Relaxed surfaces of V3MoO6 (R3)

Miller indices refer to the conventional cell with roughly a = 5.2 Å, c = 14.3 Å. A slab's termination, or an adsorbate's site, needn't be the most stable one. Unless it was free, the lattice is the bulk crystal's, which may come from another functional.

A (0001) slab (6 Mo, 36 O and 18 V atoms), relaxed in r2SCAN+U with the first 18 atoms held:
60
Lattice="0 8.8305 0 -7.6475 4.4153 0 0 0 23.5434" pbc="T T F"
V -5.08 2.953 6.554
V -7.628 7.368 6.554
V -2.531 7.368 6.554
O -1.717 3.037 6.987
O -4.126 4.387 6.969
O -6.923 5.776 7.018
O -1.825 5.777 7.019
O -4.267 7.452 6.986
O -6.676 8.802 6.969
O -1.577 8.802 6.969
O -4.375 10.192 7.019
O -6.816 11.867 6.986
Mo -5.103 5.88 8.046
Mo -0.005 5.881 8.046
Mo -2.554 10.296 8.046
V -2.545 4.409 8.28
V -5.094 8.825 8.28
V -7.644 13.239 8.28
O -0.919 1.447 9.378
O -3.341 2.905 9.364
O -5.941 4.489 9.39
O -0.839 4.488 9.386
O -3.468 5.866 9.373
O -5.894 7.32 9.362
O -0.788 7.323 9.368
O -3.384 8.898 9.384
O -6.015 10.286 9.371
V -0.008 2.943 10.304
V -2.559 7.353 10.306
V -5.103 11.77 10.304
V -2.551 1.473 10.748
V -5.108 5.893 10.746
V -0.001 5.896 10.746
O -1.557 2.899 11.688
O -4.373 4.3 11.675
O -1.747 6.048 11.676
O -6.838 6.073 11.715
O -4.13 7.325 11.691
O -6.896 8.729 11.675
O -1.847 8.709 11.711
O -4.294 10.436 11.682
O -6.637 11.711 11.723
Mo -2.559 4.423 12.747
Mo -0.01 0.006 12.773
Mo -5.108 8.834 12.807
V -2.622 7.34 13.057
V -7.64 7.432 13.054
V -5.053 11.733 13.056
O -3.398 2.918 14.014
O -0.834 4.452 14.006
O -3.442 5.9 14.019
O -0.739 1.518 14.098
O -5.986 4.299 14.097
O -5.972 7.419 14.142
O -0.958 7.455 14.109
O -3.448 8.798 14.132
O -5.906 10.294 14.131
V -5.203 5.859 14.497
V -2.483 10.241 14.493
V -7.64 10.412 14.493

A (0001) slab with H2O added as an adsorbate (2 H, 6 Mo, 37 O and 18 V atoms), relaxed in r2SCAN+U with the first 18 atoms held:
63
Lattice="0 8.8305 0 -7.6475 4.4153 0 0 0 23.5434" pbc="T T F"
V -5.08 2.953 6.554
V -7.628 7.368 6.554
V -2.531 7.368 6.554
O -1.717 3.037 6.987
O -4.126 4.387 6.969
O -6.923 5.776 7.018
O -1.825 5.777 7.019
O -4.267 7.452 6.986
O -6.676 8.802 6.969
O -1.577 8.802 6.969
O -4.375 10.192 7.019
O -6.816 11.867 6.986
Mo -5.103 5.88 8.046
Mo -0.005 5.881 8.046
Mo -2.554 10.296 8.046
V -2.545 4.409 8.28
V -5.094 8.825 8.28
V -7.644 13.239 8.28
O -0.911 1.448 9.405
O -3.349 2.908 9.364
O -5.934 4.466 9.383
O -0.842 4.485 9.375
O -3.453 5.887 9.385
O -5.924 7.324 9.367
O -0.814 7.319 9.375
O -3.402 8.897 9.384
O -6.016 10.283 9.37
V -7.635 7.345 10.364
V -2.537 7.356 10.37
V -5.134 11.752 10.356
V -5.089 5.883 10.675
V -0.01 5.866 10.687
V -2.604 10.294 10.763
O -1.535 2.852 11.678
O -4.417 4.312 11.71
O -4.173 7.302 11.734
O -1.918 8.689 11.714
O -4.346 10.47 11.673
O -6.717 5.986 11.832
O -7.006 8.723 11.78
O -6.754 11.659 11.796
O -1.61 6.013 11.866
Mo -2.575 4.33 12.809
Mo -0.113 8.808 12.865
Mo -5.128 8.862 12.858
V -5.161 11.761 13.137
V -0.111 2.89 13.161
V -2.645 7.42 13.186
V -5.257 5.901 13.347
V -0.163 5.893 13.474
O -3.485 5.858 13.884
O -3.508 2.914 14.033
O -6.061 10.271 14.032
O -0.934 1.464 14.073
O -6.052 4.366 14.054
O -6.069 7.413 14.056
O -1.006 4.339 14.207
O -1.009 7.429 14.16
O -3.476 8.88 14.162
V -2.62 1.525 14.832
H -1.445 3.554 15.634
O -1.882 2.904 16.27
H -2.56 3.429 16.71

A (0001) slab with H2O added as an adsorbate (2 H, 6 Mo, 37 O and 18 V atoms, net moment 2 μB), relaxed in r2SCAN+U with the first 18 atoms held:
63
Lattice="0 8.8305 0 -7.6475 4.4153 0 0 0 23.5434" pbc="T T F"
V -5.08 2.953 6.554
V -7.628 7.368 6.554
V -2.531 7.368 6.554
O -1.717 3.037 6.987
O -4.126 4.387 6.969
O -6.923 5.776 7.018
O -1.825 5.777 7.019
O -4.267 7.452 6.986
O -6.676 8.802 6.969
O -1.577 8.802 6.969
O -4.375 10.192 7.019
O -6.816 11.867 6.986
Mo -5.103 5.88 8.046
Mo -0.005 5.881 8.046
Mo -2.554 10.296 8.046
V -2.545 4.409 8.28
V -5.094 8.825 8.28
V -7.644 13.239 8.28
O -0.917 1.413 9.388
O -3.348 2.907 9.387
O -5.919 4.471 9.408
O -0.86 4.506 9.365
O -3.449 5.893 9.385
O -5.879 7.342 9.353
O -0.805 7.314 9.37
O -3.38 8.892 9.418
O -6.014 10.297 9.396
V -0.001 2.949 10.395
V -2.568 7.363 10.355
V -5.125 11.758 10.384
V -5.103 5.918 10.628
V -0.036 5.887 10.632
V -2.552 1.495 10.766
O -1.904 8.692 11.723
O -4.305 10.529 11.74
O -1.585 2.864 11.775
O -4.397 4.386 11.77
O -1.671 6.009 11.818
O -4.209 7.282 11.812
O -6.742 11.669 11.842
O -6.7 6.023 11.855
O -7.061 8.881 11.949
Mo -2.585 4.374 12.87
Mo -0.091 8.845 12.857
Mo -5.11 8.895 12.899
V -0.088 2.883 13.161
V -5.062 2.965 13.206
V -2.609 7.393 13.159
V -5.174 5.943 13.348
V -7.629 10.399 13.312
O -6.011 4.384 14.016
O -3.44 5.895 14.002
O -0.971 1.483 14.134
O -6.074 7.434 14.066
O -0.96 7.384 14.076
O -5.965 10.343 14.122
O -3.385 2.934 14.189
O -0.922 4.428 14.243
O -3.438 8.894 14.154
V -2.61 10.292 14.88
H -1.119 4.422 15.185
O -2.658 1.54 16.661
H -3.499 10.262 17.121

A (0001) slab (6 Mo, 36 O and 18 V atoms, net moment 2 μB), relaxed in r2SCAN+U with the first 18 atoms held:
60
Lattice="0 8.8305 0 -7.6475 4.4153 0 0 0 23.5434" pbc="T T F"
V -5.08 2.953 6.554
V -7.628 7.368 6.554
V -2.531 7.368 6.554
O -1.717 3.037 6.987
O -4.126 4.387 6.969
O -6.923 5.776 7.018
O -1.825 5.777 7.019
O -4.267 7.452 6.986
O -6.676 8.802 6.969
O -1.577 8.802 6.969
O -4.375 10.192 7.019
O -6.816 11.867 6.986
Mo -5.103 5.88 8.046
Mo -0.005 5.881 8.046
Mo -2.554 10.296 8.046
V -2.545 4.409 8.28
V -5.094 8.825 8.28
V -7.644 13.239 8.28
O -5.879 7.345 9.344
O -0.915 1.417 9.385
O -3.341 2.909 9.397
O -5.92 4.467 9.405
O -0.857 4.505 9.366
O -3.452 5.89 9.378
O -0.804 7.317 9.369
O -3.377 8.893 9.425
O -6.009 10.305 9.39
V -7.636 7.368 10.39
V -2.571 7.352 10.361
V -5.136 11.75 10.39
V -5.113 5.92 10.612
V -0.039 5.891 10.64
V -2.537 1.497 10.766
O -1.899 8.693 11.735
O -1.549 2.827 11.8
O -4.457 4.411 11.806
O -6.701 6.035 11.845
O -1.715 5.999 11.786
O -4.196 7.255 11.81
O -4.284 10.559 11.755
O -6.768 11.65 11.849
O -6.966 8.9 11.887
Mo -2.584 4.373 12.862
Mo -5.08 8.892 12.887
Mo -0.058 8.856 12.858
V -0.038 2.948 13.161
V -2.585 7.366 13.155
V -5.139 11.791 13.205
V -5.141 5.911 13.329
V -0.026 5.856 13.409
O -3.4 5.895 14.018
O -5.999 7.426 14.034
O -0.924 7.387 14.034
O -0.901 4.338 14.101
O -6.015 4.396 14.062
O -5.894 10.342 14.123
O -0.901 1.477 14.204
O -3.417 2.933 14.226
O -3.389 8.862 14.215
V -2.569 1.488 14.668

A (0001) slab with NH3 added as an adsorbate (3 H, 6 Mo, 1 N, 36 O and 18 V atoms), relaxed in r2SCAN+U with the first 18 atoms held:
64
Lattice="0 8.8305 0 -7.6475 4.4153 0 0 0 23.5434" pbc="T T F"
V -5.183 5.857 6.554
V -2.482 10.245 6.557
V -7.635 10.397 6.559
O -0.735 1.5 6.947
O -5.986 4.304 6.948
O -5.952 7.415 6.928
O -0.936 7.454 6.936
O -3.445 8.803 6.937
O -5.903 10.281 6.94
O -3.397 2.927 7.026
O -0.834 4.432 7.029
O -3.417 5.895 7.022
V -2.597 7.34 7.984
V -7.637 7.412 7.986
V -5.055 11.742 7.985
Mo -0.001 0.002 8.286
Mo -2.549 4.418 8.3
Mo -5.099 8.83 8.266
O -6.808 6.064 9.32
O -1.842 8.745 9.325
O -1.545 2.897 9.377
O -4.373 4.336 9.38
O -1.707 6.023 9.355
O -4.149 7.309 9.358
O -6.894 8.745 9.387
O -4.282 10.44 9.386
O -6.629 11.718 9.36
V -5.129 5.893 10.353
V -0.001 5.903 10.4
V -2.561 10.308 10.38
V -7.646 7.405 10.645
V -2.553 7.36 10.632
V -5.099 2.967 10.756
O -3.356 2.937 11.678
O -5.959 4.512 11.686
O -5.985 10.307 11.715
O -0.808 4.439 11.848
O -3.506 5.968 11.771
O -0.861 7.352 11.756
O -3.317 8.86 11.79
O -0.78 1.617 11.878
O -6.06 7.377 11.87
V -7.566 4.392 12.923
V -2.663 4.389 12.912
V -5.093 8.973 12.949
Mo -2.564 1.549 13.066
Mo -5.124 5.877 13.087
Mo -7.606 10.366 13.072
V -2.602 7.415 13.185
V -0.005 3.096 13.334
O -1.832 5.897 13.903
O -1.573 8.814 13.938
O -4.239 7.502 13.998
O -1.7 3.076 14.076
O -4.18 4.373 14.069
O -6.689 8.89 14.139
O -4.303 10.293 14.106
O -6.774 11.926 14.076
O -6.887 5.861 14.261
V -5.099 2.969 14.918
H -6.919 5.613 15.193
N -5.309 3.456 16.723
H -4.557 3.836 17.285
H -6.012 11.894 17.337

A (0001) slab with NH3 added as an adsorbate (3 H, 6 Mo, 1 N, 36 O and 18 V atoms), relaxed in r2SCAN+U with the first 18 atoms held:
64
Lattice="0 8.8305 0 -7.6475 4.4153 0 0 0 23.5434" pbc="T T F"
V -5.08 2.953 6.554
V -7.628 7.368 6.554
V -2.531 7.368 6.554
O -1.717 3.037 6.987
O -4.126 4.387 6.969
O -6.923 5.776 7.018
O -1.825 5.777 7.019
O -4.267 7.452 6.986
O -6.676 8.802 6.969
O -1.577 8.802 6.969
O -4.375 10.192 7.019
O -6.816 11.867 6.986
Mo -5.103 5.88 8.046
Mo -0.005 5.881 8.046
Mo -2.554 10.296 8.046
V -2.545 4.409 8.28
V -5.094 8.825 8.28
V -7.644 13.239 8.28
O -0.907 1.469 9.383
O -3.345 2.91 9.363
O -5.944 4.484 9.414
O -0.829 4.463 9.397
O -3.458 5.881 9.373
O -5.893 7.331 9.367
O -0.806 7.329 9.359
O -3.391 8.905 9.384
O -5.999 10.304 9.371
V -0.018 2.921 10.368
V -2.551 7.375 10.351
V -5.124 11.765 10.359
V -0.02 5.885 10.671
V -2.576 10.314 10.7
V -5.088 5.943 10.765
O -4.417 4.32 11.671
O -6.82 6.141 11.719
O -1.712 6.072 11.719
O -4.08 7.346 11.696
O -6.905 8.782 11.717
O -1.83 8.796 11.757
O -4.263 10.534 11.766
O -6.77 11.644 11.838
O -1.653 2.782 11.887
Mo -2.628 4.477 12.816
Mo -5.077 8.851 12.848
Mo -7.639 4.514 12.859
V -2.552 7.413 13.143
V -5.095 3.06 13.158
V -7.556 7.408 13.175
V -7.577 10.428 13.352
V -2.473 1.629 13.506
O -0.844 4.492 13.887
O -3.383 8.949 14.026
O -5.934 4.487 14.061
O -3.37 5.981 14.072
O -0.859 7.471 14.061
O -5.855 10.386 14.065
O -0.715 1.562 14.172
O -3.401 3.116 14.203
O -5.903 7.454 14.185
V -5.061 5.943 14.78
H -3.936 4.058 15.93
N -4.415 4.797 16.47
H -5.129 4.344 17.029
H -3.728 5.204 17.095

A (0001) slab with NH3 added as an adsorbate (3 H, 6 Mo, 1 N, 36 O and 18 V atoms), relaxed in r2SCAN+U with the first 18 atoms held:
64
Lattice="0 8.8305 0 -7.6475 4.4153 0 0 0 23.5434" pbc="T T F"
V -5.183 5.857 6.554
V -2.482 10.245 6.557
V -7.635 10.397 6.559
O -0.735 1.5 6.947
O -5.986 4.304 6.948
O -5.952 7.415 6.928
O -0.936 7.454 6.936
O -3.445 8.803 6.937
O -5.903 10.281 6.94
O -3.397 2.927 7.026
O -0.834 4.432 7.029
O -3.417 5.895 7.022
V -2.597 7.34 7.984
V -7.637 7.412 7.986
V -5.055 11.742 7.985
Mo -0.001 0.002 8.286
Mo -2.549 4.418 8.3
Mo -5.099 8.83 8.266
O -6.819 6.057 9.336
O -1.84 8.743 9.325
O -1.574 2.879 9.359
O -4.374 4.325 9.384
O -1.698 6.021 9.359
O -4.142 7.305 9.355
O -6.899 8.745 9.364
O -4.282 10.438 9.39
O -6.634 11.709 9.364
V -2.548 1.47 10.367
V -5.116 5.889 10.359
V -7.632 10.293 10.37
V -2.55 7.349 10.633
V -0.017 2.95 10.671
V -5.101 2.951 10.755
O -3.359 2.911 11.688
O -5.961 4.48 11.698
O -5.982 10.277 11.718
O -0.867 1.503 11.832
O -0.808 4.413 11.818
O -3.461 5.934 11.758
O -0.856 7.311 11.773
O -3.336 8.83 11.783
O -6.011 7.353 11.859
V -7.591 4.404 12.907
V -2.615 4.384 12.879
V -5.1 8.947 12.945
Mo -2.585 1.501 13.073
Mo -5.118 5.857 13.065
Mo -7.622 10.302 13.066
V -2.556 7.405 13.178
V -7.601 7.373 13.287
O -1.832 5.846 13.914
O -1.682 3.053 14.001
O -4.233 7.497 13.959
O -1.626 8.764 14.006
O -4.15 4.363 14.092
O -6.87 5.85 14.139
O -6.728 8.765 14.115
O -6.829 11.893 14.077
O -4.338 10.265 14.179
V -5.13 2.983 14.762
H -6.316 4.818 15.979
N -5.835 4.057 16.477
H -6.539 12.424 17.04
H -5.153 4.478 17.097

A (0001) slab (6 Mo, 36 O and 18 V atoms), relaxed in r2SCAN+U with the first 18 atoms held:
60
Lattice="0 8.8305 0 -7.6475 4.4153 0 0 0 23.5434" pbc="T T F"
V -5.08 2.953 6.554
V -7.628 7.368 6.554
V -2.531 7.368 6.554
O -1.717 3.037 6.987
O -4.126 4.387 6.969
O -6.923 5.776 7.018
O -1.825 5.777 7.019
O -4.267 7.452 6.986
O -6.676 8.802 6.969
O -1.577 8.802 6.969
O -4.375 10.192 7.019
O -6.816 11.867 6.986
Mo -5.103 5.88 8.046
Mo -0.005 5.881 8.046
Mo -2.554 10.296 8.046
V -2.545 4.409 8.28
V -5.094 8.825 8.28
V -7.644 13.239 8.28
O -0.907 1.469 9.382
O -3.346 2.91 9.363
O -5.945 4.484 9.415
O -0.83 4.465 9.396
O -3.457 5.88 9.376
O -5.892 7.33 9.369
O -0.803 7.331 9.358
O -3.391 8.904 9.384
O -6 10.303 9.37
V -0.022 2.919 10.364
V -2.546 7.377 10.352
V -5.125 11.764 10.36
V -0.021 5.891 10.667
V -2.578 10.311 10.704
V -5.088 5.937 10.769
O -4.431 4.316 11.688
O -6.816 6.148 11.721
O -1.709 6.078 11.723
O -4.07 7.334 11.699
O -6.918 8.784 11.709
O -1.815 8.789 11.757
O -4.275 10.529 11.753
O -6.764 11.643 11.841
O -1.674 2.797 11.881
Mo -2.631 4.492 12.828
Mo -5.081 8.855 12.821
Mo -7.622 4.509 12.86
V -5.089 3.057 13.183
V -7.592 7.421 13.155
V -2.552 7.398 13.155
V -7.575 10.429 13.359
V -2.484 1.618 13.501
O -0.847 4.503 13.892
O -0.861 7.476 14.047
O -3.391 8.931 13.998
O -5.848 10.371 14.045
O -0.709 1.582 14.135
O -5.934 4.484 14.13
O -3.394 5.972 14.128
O -3.395 3.1 14.155
O -5.914 7.471 14.172
V -5.105 5.986 14.727
